Relaxed structures: Cmcm Nb2B3(010) on C2/c Ta2O5(111)

5 cells of Nb2B3(010) on 1 of Ta2O5(111), with [102] along [1-10]; the film is strained by +0.5% and −3.4% in the plane and +0.8% along its normal. The learned potential PET-MAD placed the film on the substrate, for up to three pairs of terminations. DFT then relaxed up to 6 Å on each side of the interface, with the rest of the substrate held and the rest of the film rigid, and the same atoms of each slab alone.

The interface (60 B, 40 Nb, 60 O and 24 Ta atoms), relaxed in r2SCAN+rVV10:
184
Lattice="6.841 0 0 -0.4338 7.3202 0 0 0 51.84" pbc="T T F"
O -0.031 6.255 6.686
O 2.84 6.934 6.829
O -0.086 2.358 7.117
O 1.905 4.12 7.301
O 4.901 4.379 7.46
Ta 0.032 4.457 7.494
Ta 0.146 0.578 7.64
O 3.639 2.031 8.133
Ta 3.546 0.095 8.47
Ta 3.426 3.82 8.479
O 5.511 0.101 8.581
O 1.539 0.635 8.861
O 0.149 4.944 9.21
O 2.741 5.662 9.389
O 1.956 3.201 10.031
O 4.515 3.847 10.174
O 3.564 0.957 10.646
Ta 1.607 1.492 10.908
O 6.51 1.545 10.871
Ta 1.417 5.087 10.88
O 1.004 6.838 11.232
O 4.975 6.304 11.459
O -0.039 4.292 11.845
Ta 5.091 0.754 11.871
Ta 4.903 4.379 11.889
O 2.853 4.939 12.191
O 1.89 2.042 12.608
O 4.461 2.63 12.737
O 3.679 0.176 13.366
O 6.249 0.764 13.496
O 4.853 5.187 13.913
Ta 3.056 2.04 14.207
Ta 2.823 5.728 14.177
O 0.914 5.825 14.191
O 2.722 3.805 14.631
O -0.146 3.226 14.774
O 1.661 1.205 15.213
Ta 6.593 1.302 15.227
Ta 6.361 4.99 15.197
O 4.563 1.843 15.491
O 3.167 6.266 15.908
O 5.737 6.854 16.038
O 4.956 4.4 16.667
O 0.685 4.988 16.797
O 6.564 2.092 17.213
Ta 4.534 2.632 17.478
O 2.625 2.729 17.491
Ta 4.332 6.265 17.508
O 4.432 0.709 17.931
O 1.564 0.13 18.074
Ta 1.23 1.894 18.498
O 2.938 5.43 18.514
Ta 1.029 5.527 18.527
O 5.84 6.068 18.792
O 4.878 3.171 19.209
O 0.607 3.759 19.338
O 6.666 1.304 19.968
O 2.396 1.893 20.097
O 1 6.316 20.514
Ta 6.011 3.155 20.788
Ta 5.911 6.829 20.777
O 3.962 6.939 20.816
O 5.7 4.902 21.238
O 2.855 4.406 21.616
Ta 2.727 2.47 21.79
O 4.641 2.337 21.877
Ta 2.667 6.266 22.018
O 0.689 2.977 22.064
O 6.535 0.014 22.556
O 2.213 0.735 22.633
O 1.104 5.593 23.394
O 3.664 6.506 23.549
O 2.593 3.05 23.864
Ta 0.635 3.805 23.946
O 5.577 4.06 23.973
Ta 0.768 0.121 24.165
O 0.338 1.868 24.46
Ta 4.138 3.359 24.886
O 2.31 0.124 25.44
O 4.656 1.595 25.398
O 5.871 6.625 25.378
O 3.402 4.99 25.543
Ta 3.828 6.937 25.607
O 0.853 4.11 25.756
Nb 2.168 0.388 27.544
Nb 4.826 1.924 27.52
Nb 5.981 6.336 27.546
Nb 0.657 3.392 27.552
Nb 3.326 4.796 27.581
B 3.859 7.024 28.187
B 0.081 1.197 28.317
B 2.736 2.596 28.342
B 5.412 4.118 28.347
B 1.228 5.561 28.368
B 5.609 0.431 29.215
B 1.419 1.878 29.245
B 4.079 3.353 29.248
B -0.11 4.834 29.241
B 2.549 6.302 29.235
Nb 3.529 1.157 30.158
Nb 6.17 2.625 30.188
Nb 1.978 4.081 30.185
Nb 4.626 5.567 30.169
Nb 0.432 7.024 30.174
B 5.613 0.432 31.068
B 1.429 1.889 31.08
B 4.075 3.359 31.081
B -0.118 4.825 31.081
B 2.538 6.291 31.071
B 0.1 1.161 31.978
B 2.754 2.621 31.974
B 5.397 4.096 31.974
B 1.21 5.558 31.974
B 3.858 7.023 31.975
Nb 2.196 0.431 32.871
Nb 4.846 1.895 32.871
Nb 0.655 3.359 32.871
Nb 3.304 4.823 32.871
Nb 5.954 6.287 32.871
B 0.1 1.164 33.794
B 2.75 2.628 33.794
B 5.4 4.092 33.794
B 1.208 5.556 33.794
B 3.858 7.02 33.794
B 5.616 0.433 34.754
B 1.425 1.897 34.754
B 4.074 3.361 34.754
B -0.117 4.825 34.754
B 2.533 6.289 34.754
Nb 3.52 1.164 35.491
Nb 6.17 2.628 35.491
Nb 1.979 4.092 35.491
Nb 4.628 5.556 35.491
Nb 0.437 7.021 35.491
Nb 5.616 0.433 37.364
Nb 1.424 1.897 37.364
Nb 4.074 3.361 37.364
Nb -0.117 4.825 37.364
Nb 2.532 6.289 37.364
B 3.52 1.165 38.101
B 6.17 2.628 38.101
B 1.978 4.093 38.101
B 4.628 5.557 38.101
B 0.436 7.021 38.101
B 2.196 0.432 39.06
B 4.845 1.896 39.06
B 0.654 3.36 39.06
B 3.304 4.824 39.06
B 5.953 6.288 39.06
Nb 0.101 1.163 39.985
Nb 2.751 2.627 39.985
Nb 5.4 4.091 39.985
Nb 1.209 5.555 39.985
Nb 3.858 7.019 39.985
B 2.196 0.43 40.86
B 4.845 1.894 40.86
B 0.654 3.358 40.86
B 3.304 4.822 40.86
B 5.953 6.286 40.86
B 3.52 1.162 41.764
B 6.17 2.626 41.764
B 1.979 4.09 41.764
B 4.628 5.554 41.764
B 0.437 7.018 41.764
Nb 5.618 0.43 42.648
Nb 1.426 1.894 42.648
Nb 4.076 3.358 42.648
Nb -0.115 4.822 42.648
Nb 2.534 6.287 42.648
B 3.522 1.162 43.577
B 6.172 2.626 43.577
B 1.98 4.09 43.577
B 4.63 5.554 43.577
B 0.439 7.018 43.577
B 2.197 0.43 44.512
B 4.846 1.894 44.512
B 0.655 3.358 44.512
B 3.304 4.822 44.512
B 5.954 6.286 44.512
Nb 0.101 1.164 45.228
Nb 2.75 2.628 45.228
Nb 5.4 4.092 45.228
Nb 1.209 5.556 45.228
Nb 3.858 7.02 45.228

The slab of C2/c Ta2O5(111) alone (60 O and 24 Ta atoms), relaxed in r2SCAN+rVV10:
84
Lattice="6.841 0 0 -0.4338 7.3202 0 0 0 33.6" pbc="T T F"
O -0.031 6.255 7.075
O 2.84 6.934 7.218
O -0.086 2.358 7.506
O 1.905 4.12 7.69
O 4.901 4.379 7.849
Ta 0.032 4.457 7.883
Ta 0.146 0.578 8.029
O 3.639 2.031 8.522
Ta 3.546 0.095 8.859
Ta 3.426 3.82 8.868
O 5.511 0.101 8.97
O 1.539 0.635 9.25
O 0.149 4.944 9.599
O 2.741 5.662 9.778
O 1.956 3.201 10.42
O 4.515 3.847 10.563
O 3.564 0.957 11.035
Ta 1.607 1.492 11.297
O 6.51 1.545 11.26
Ta 1.417 5.087 11.27
O 1.004 6.838 11.621
O 4.975 6.304 11.848
O -0.039 4.292 12.234
Ta 5.091 0.754 12.261
Ta 4.903 4.379 12.278
O 2.853 4.939 12.58
O 1.89 2.042 12.997
O 4.461 2.63 13.126
O 3.679 0.176 13.756
O 6.249 0.764 13.885
O 4.853 5.187 14.302
Ta 3.056 2.04 14.596
Ta 2.823 5.728 14.566
O 0.914 5.825 14.58
O 2.722 3.805 15.02
O -0.146 3.226 15.163
O 1.661 1.205 15.603
Ta 6.593 1.302 15.616
Ta 6.361 4.99 15.586
O 4.563 1.843 15.88
O 3.167 6.266 16.297
O 5.737 6.854 16.427
O 4.956 4.4 17.056
O 0.685 4.988 17.186
O 6.564 2.092 17.603
Ta 4.534 2.632 17.867
O 2.625 2.729 17.88
Ta 4.332 6.265 17.897
O 4.432 0.709 18.32
O 1.564 0.13 18.463
Ta 1.23 1.894 18.887
O 2.938 5.43 18.903
Ta 1.029 5.527 18.917
O 5.84 6.068 19.181
O 4.878 3.171 19.598
O 0.607 3.759 19.727
O 6.666 1.304 20.357
O 2.396 1.893 20.486
O 1 6.316 20.903
Ta 6.063 3.177 21.211
O 3.876 6.938 21.242
Ta 5.779 6.862 21.175
O 5.701 4.932 21.631
O 2.823 4.396 21.777
O 4.666 2.329 22.186
Ta 2.747 2.415 22.198
Ta 2.445 6.129 22.231
O 0.704 3.027 22.556
O 6.571 0.048 22.895
O 2.303 0.706 23.028
O 1.058 5.523 23.722
O 3.638 6.283 23.92
O 2.926 3.287 24.035
Ta 0.817 0.04 24.576
Ta 0.68 3.731 24.595
O 0.663 1.859 24.856
O 5.667 3.881 25.02
Ta 3.8 3.483 25.642
Ta 3.747 6.902 25.631
O 5.735 7.004 25.617
O 1.839 7.083 25.799
O 4.127 1.705 26.088
O 1.79 3.886 26.085
O 3.907 5.272 26.541

The strained slab of Cmcm Nb2B3(010) alone (60 B and 40 Nb atoms), relaxed in r2SCAN+rVV10:
100
Lattice="6.841 0 0 -0.4338 7.3202 0 0 0 30.72" pbc="T T F"
Nb 2.19 0.428 6.528
Nb 4.84 1.892 6.528
Nb 0.648 3.356 6.528
Nb 3.298 4.82 6.528
Nb 5.948 6.284 6.528
B 0.095 1.16 7.241
B 2.744 2.624 7.241
B 5.394 4.088 7.241
B 1.202 5.552 7.241
B 3.852 7.016 7.241
B 5.611 0.428 8.151
B 1.419 1.892 8.151
B 4.069 3.356 8.151
B -0.122 4.82 8.151
B 2.527 6.284 8.151
Nb 3.515 1.16 9.101
Nb 6.165 2.624 9.101
Nb 1.973 4.088 9.101
Nb 4.623 5.552 9.101
Nb 0.432 7.016 9.101
B 5.611 0.428 10.004
B 1.419 1.892 10.004
B 4.069 3.356 10.004
B -0.122 4.82 10.004
B 2.527 6.284 10.004
B 0.095 1.16 10.901
B 2.744 2.624 10.901
B 5.394 4.088 10.901
B 1.202 5.552 10.901
B 3.852 7.016 10.901
Nb 2.19 0.428 11.804
Nb 4.84 1.892 11.804
Nb 0.649 3.356 11.804
Nb 3.298 4.82 11.804
Nb 5.948 6.284 11.804
B 0.094 1.16 12.727
B 2.744 2.624 12.727
B 5.394 4.088 12.727
B 1.202 5.552 12.727
B 3.852 7.016 12.727
B 5.61 0.429 13.687
B 1.419 1.893 13.687
B 4.068 3.357 13.687
B -0.123 4.821 13.687
B 2.527 6.285 13.687
Nb 3.514 1.161 14.424
Nb 6.164 2.625 14.424
Nb 1.972 4.089 14.424
Nb 4.622 5.553 14.424
Nb 0.431 7.017 14.424
Nb 5.61 0.429 16.297
Nb 1.418 1.894 16.297
Nb 4.068 3.358 16.297
Nb -0.123 4.822 16.297
Nb 2.526 6.286 16.297
B 3.514 1.161 17.034
B 6.163 2.625 17.034
B 1.972 4.089 17.034
B 4.622 5.553 17.034
B 0.43 7.017 17.034
B 2.19 0.429 17.993
B 4.839 1.893 17.993
B 0.648 3.357 17.993
B 3.298 4.821 17.993
B 5.947 6.285 17.993
Nb 0.095 1.16 18.918
Nb 2.744 2.624 18.918
Nb 5.394 4.088 18.918
Nb 1.203 5.552 18.918
Nb 3.852 7.016 18.918
B 2.19 0.426 19.793
B 4.839 1.89 19.793
B 0.648 3.355 19.793
B 3.297 4.819 19.793
B 5.947 6.283 19.793
B 3.514 1.158 20.697
B 6.164 2.622 20.697
B 1.972 4.086 20.697
B 4.622 5.551 20.697
B 0.431 7.015 20.697
Nb 5.612 0.427 21.581
Nb 1.42 1.891 21.581
Nb 4.07 3.355 21.581
Nb -0.122 4.819 21.581
Nb 2.528 6.283 21.581
B 3.516 1.159 22.51
B 6.166 2.623 22.51
B 1.974 4.087 22.51
B 4.624 5.551 22.51
B 0.433 7.015 22.51
B 2.191 0.426 23.445
B 4.84 1.89 23.445
B 0.649 3.354 23.445
B 3.298 4.818 23.445
B 5.948 6.282 23.445
Nb 0.095 1.16 24.161
Nb 2.744 2.624 24.161
Nb 5.394 4.088 24.161
Nb 1.202 5.553 24.161
Nb 3.852 7.016 24.161
